Relaxed structures: Fm-3m NbN(100) on I4/mmm NbPd3(001)

8 cells of NbN(100) on 5 of NbPd3(001), with [010] along [120]; the film is strained by −1.1% and −1.1% in the plane and +0.7% along its normal. The learned potential PET-MAD placed the film on the substrate, for up to three pairs of terminations. DFT then relaxed up to 6 Å on each side of the interface, with the rest of the substrate held and the rest of the film rigid, and the same atoms of each slab alone.

The strained slab of Fm-3m NbN(100) alone (48 N and 48 Nb atoms), relaxed in r2SCAN+rVV10:
96
Lattice="3.8963 7.7926 0 -7.7926 3.8963 0 0 0 25.6" pbc="T T F"
N -1.021 0.959 7.059
N -4.917 2.907 7.059
N -2.003 3.863 7.06
N 0.927 4.855 7.059
N -5.9 5.811 7.06
N -2.969 6.803 7.059
N -0.055 7.759 7.06
N -3.952 9.707 7.06
Nb -2.987 1.901 7.428
Nb -0.04 2.922 7.429
Nb -6.883 3.85 7.428
Nb -3.936 4.87 7.429
Nb -1.039 5.798 7.428
Nb 1.908 6.818 7.429
Nb -4.935 7.746 7.428
Nb -1.988 8.766 7.429
Nb -1.064 0.864 9.377
Nb -4.96 2.812 9.377
Nb -1.96 3.954 9.378
Nb 0.884 4.76 9.377
Nb -5.856 5.902 9.378
Nb -3.012 6.708 9.377
Nb -0.012 7.851 9.378
Nb -3.908 9.799 9.378
N -2.929 2.004 9.527
N -0.094 2.814 9.527
N -6.826 3.952 9.527
N -3.991 4.763 9.527
N -0.981 5.9 9.527
N 1.854 6.711 9.527
N -4.877 7.848 9.527
N -2.042 8.659 9.527
N -1.069 0.852 11.629
N -4.966 2.801 11.629
N -1.938 3.962 11.627
N 0.878 4.749 11.628
N -5.834 5.91 11.627
N -3.018 6.697 11.629
N 0.012 7.857 11.627
N -3.884 9.806 11.627
Nb -2.917 2.027 11.768
Nb -0.089 2.787 11.765
Nb -6.813 3.976 11.768
Nb -3.985 4.735 11.765
Nb -0.97 5.924 11.768
Nb 1.861 6.682 11.765
Nb -4.867 7.873 11.768
Nb -2.036 8.631 11.765
Nb -1.012 0.937 13.898
N -2.96 1.911 13.898
Nb -4.908 2.885 13.898
N -0.037 2.885 13.898
N -6.856 3.859 13.898
Nb -1.985 3.859 13.898
N -3.934 4.833 13.898
Nb 0.937 4.833 13.898
Nb -5.882 5.807 13.898
N -1.012 5.807 13.898
Nb -2.96 6.781 13.898
N 1.911 6.781 13.898
N -4.908 7.755 13.898
Nb -0.037 7.755 13.898
N -1.986 8.729 13.898
Nb -3.934 9.703 13.898
N -1.012 0.933 16.068
N -4.909 2.882 16.068
N -1.986 3.856 16.068
N 0.936 4.83 16.068
N -5.883 5.804 16.068
N -2.961 6.778 16.068
N -0.038 7.752 16.068
N -3.935 9.7 16.068
Nb -2.959 1.908 16.272
Nb -0.037 2.882 16.272
Nb -6.856 3.856 16.272
Nb -3.934 4.83 16.272
Nb -1.011 5.804 16.272
Nb 1.911 6.778 16.272
Nb -4.908 7.752 16.272
Nb -1.985 8.726 16.272
Nb -1 0.931 18.198
Nb -4.896 2.88 18.198
Nb -1.974 3.854 18.198
Nb 0.948 4.828 18.198
Nb -5.87 5.802 18.198
Nb -2.948 6.776 18.198
Nb -0.026 7.75 18.198
Nb -3.922 9.698 18.198
N -2.947 1.906 18.481
N -0.025 2.88 18.481
N -6.843 3.854 18.481
N -3.921 4.828 18.481
N -0.999 5.802 18.481
N 1.923 6.776 18.481
N -4.895 7.751 18.481
N -1.973 8.725 18.481

The interface (48 N, 63 Nb and 45 Pd atoms), relaxed in r2SCAN+rVV10:
156
Lattice="3.8963 7.7926 0 -7.7926 3.8963 0 0 0 38.4" pbc="T T F"
Pd -0.002 0.004 7.407
Pd -3.898 3.9 7.407
Pd -0.002 3.9 7.407
Pd -3.898 7.797 7.407
Pd -0.002 7.797 7.407
Nb -1.948 1.952 7.466
Nb -5.844 5.848 7.466
Nb -1.948 5.848 7.466
Nb 1.949 5.848 7.466
Nb -1.948 9.745 7.466
Pd -3.895 1.949 9.381
Pd 0.002 1.949 9.381
Pd -5.843 3.897 9.38
Pd -1.947 3.897 9.38
Pd 1.949 3.897 9.38
Pd -3.895 5.846 9.381
Pd 0.002 5.846 9.381
Pd -1.947 7.793 9.38
Pd 1.949 7.793 9.38
Pd -3.895 9.742 9.381
Nb -0.004 0.002 11.42
Pd -1.948 1.95 11.383
Nb -3.9 3.898 11.42
Nb -0.004 3.898 11.42
Pd -5.844 5.846 11.383
Pd -1.948 5.846 11.383
Pd 1.948 5.846 11.383
Nb -3.9 7.795 11.42
Nb -0.004 7.795 11.42
Pd -1.948 9.742 11.383
Pd -3.893 1.952 13.373
Pd 0.001 1.951 13.378
Pd -5.849 3.9 13.376
Pd -1.942 3.897 13.383
Pd 1.946 3.898 13.37
Pd -3.897 5.84 13.368
Pd -0.005 5.848 13.373
Pd -1.95 7.795 13.373
Pd 1.943 7.793 13.37
Pd -3.9 9.742 13.379
Pd -0.027 0.013 15.393
Nb -1.941 1.926 15.401
Pd -3.894 3.899 15.388
Pd 0.035 3.903 15.396
Nb 1.92 5.842 15.398
Nb -5.845 5.854 15.418
Nb -1.968 5.857 15.414
Pd -3.908 7.767 15.379
Pd -0.002 7.801 15.392
Nb -1.926 9.76 15.385
Pd -3.917 9.735 17.235
Pd -3.939 1.975 17.336
Pd -0.002 1.952 17.325
Pd -5.885 3.855 17.289
Pd -1.897 3.906 17.258
Pd 0.022 5.885 17.333
Pd -1.98 7.79 17.309
Pd -3.875 5.793 17.352
Pd -5.828 7.799 17.358
Pd 1.929 7.856 17.384
Nb -0.248 7.952 19.363
N -5.187 8.023 19.5
N -4.166 5.189 19.561
N -3.227 2.143 19.832
Nb -6.048 6.069 19.842
Nb -3.262 7.191 19.846
Nb -4.236 9.937 19.849
Nb -1.318 1.307 19.889
Nb -5.046 3.188 19.922
Nb -2.338 4.198 19.877
Nb 0.769 5.1 19.917
N -0.281 3.208 20.025
N -7.121 4.165 20.018
N -1.258 6.148 20.046
N 1.651 7.096 19.977
N -2.149 9.02 20.036
Nb -4.189 5.094 21.874
Nb -5.148 8.1 21.868
N -0.208 8.078 21.852
N -6.073 6.122 22.025
N -3.256 7.055 22.044
N -1.305 1.272 22.061
Nb -3.249 2.236 22.076
N -5.228 3.174 22.128
Nb -7.139 4.222 22.134
N -2.183 4.184 22.085
N 0.663 5.154 22.113
N -4.139 10.016 22.062
Nb -0.208 3.15 22.179
Nb -1.266 6.235 22.16
Nb 1.667 7.112 22.178
Nb -2.14 8.928 22.159
N -4.275 5.215 24.149
N -5.035 8.125 24.146
Nb -0.348 8.051 24.128
Nb -1.207 1.019 24.284
N -3.122 2.079 24.31
Nb -4.999 3.217 24.342
Nb -2.384 4.126 24.306
N -6.927 4.214 24.339
Nb 0.73 4.904 24.335
Nb -6.185 6.274 24.314
Nb -3.203 7.034 24.344
Nb -4.223 10.166 24.288
N -0.479 3.08 24.353
N -1.217 6.042 24.365
N 1.493 6.964 24.358
N -2.268 9.084 24.369
N -1.26 1.225 26.484
Nb -3.208 2.199 26.484
N -5.156 3.173 26.484
Nb -0.286 3.173 26.484
Nb -7.104 4.147 26.484
N -2.234 4.147 26.484
Nb -4.182 5.121 26.484
N 0.688 5.121 26.484
N -6.13 6.095 26.484
Nb -1.26 6.095 26.484
N -3.208 7.069 26.484
Nb 1.662 7.069 26.484
Nb -5.156 8.043 26.484
N -0.286 8.043 26.484
Nb -2.234 9.017 26.484
N -4.182 9.992 26.484
N -3.209 2.196 28.655
N -0.287 3.17 28.655
N -7.105 4.144 28.655
N -4.183 5.118 28.655
N -1.261 6.092 28.655
N 1.661 7.066 28.655
N -5.157 8.04 28.655
N -2.235 9.014 28.655
Nb -1.26 1.222 28.858
Nb -5.156 3.17 28.858
Nb -2.234 4.144 28.858
Nb 0.688 5.118 28.858
Nb -6.13 6.092 28.858
Nb -3.208 7.066 28.858
Nb -0.286 8.041 28.858
Nb -4.182 9.989 28.858
Nb -3.197 2.194 30.784
Nb -0.275 3.168 30.784
Nb -7.093 4.142 30.784
Nb -4.171 5.116 30.784
Nb -1.249 6.09 30.784
Nb 1.674 7.064 30.784
Nb -5.145 8.038 30.784
Nb -2.223 9.012 30.784
N -1.247 1.22 31.068
N -5.144 3.168 31.068
N -2.221 4.142 31.068
N 0.701 5.116 31.068
N -6.118 6.091 31.068
N -3.196 7.065 31.068
N -0.273 8.039 31.068
N -4.17 9.987 31.068
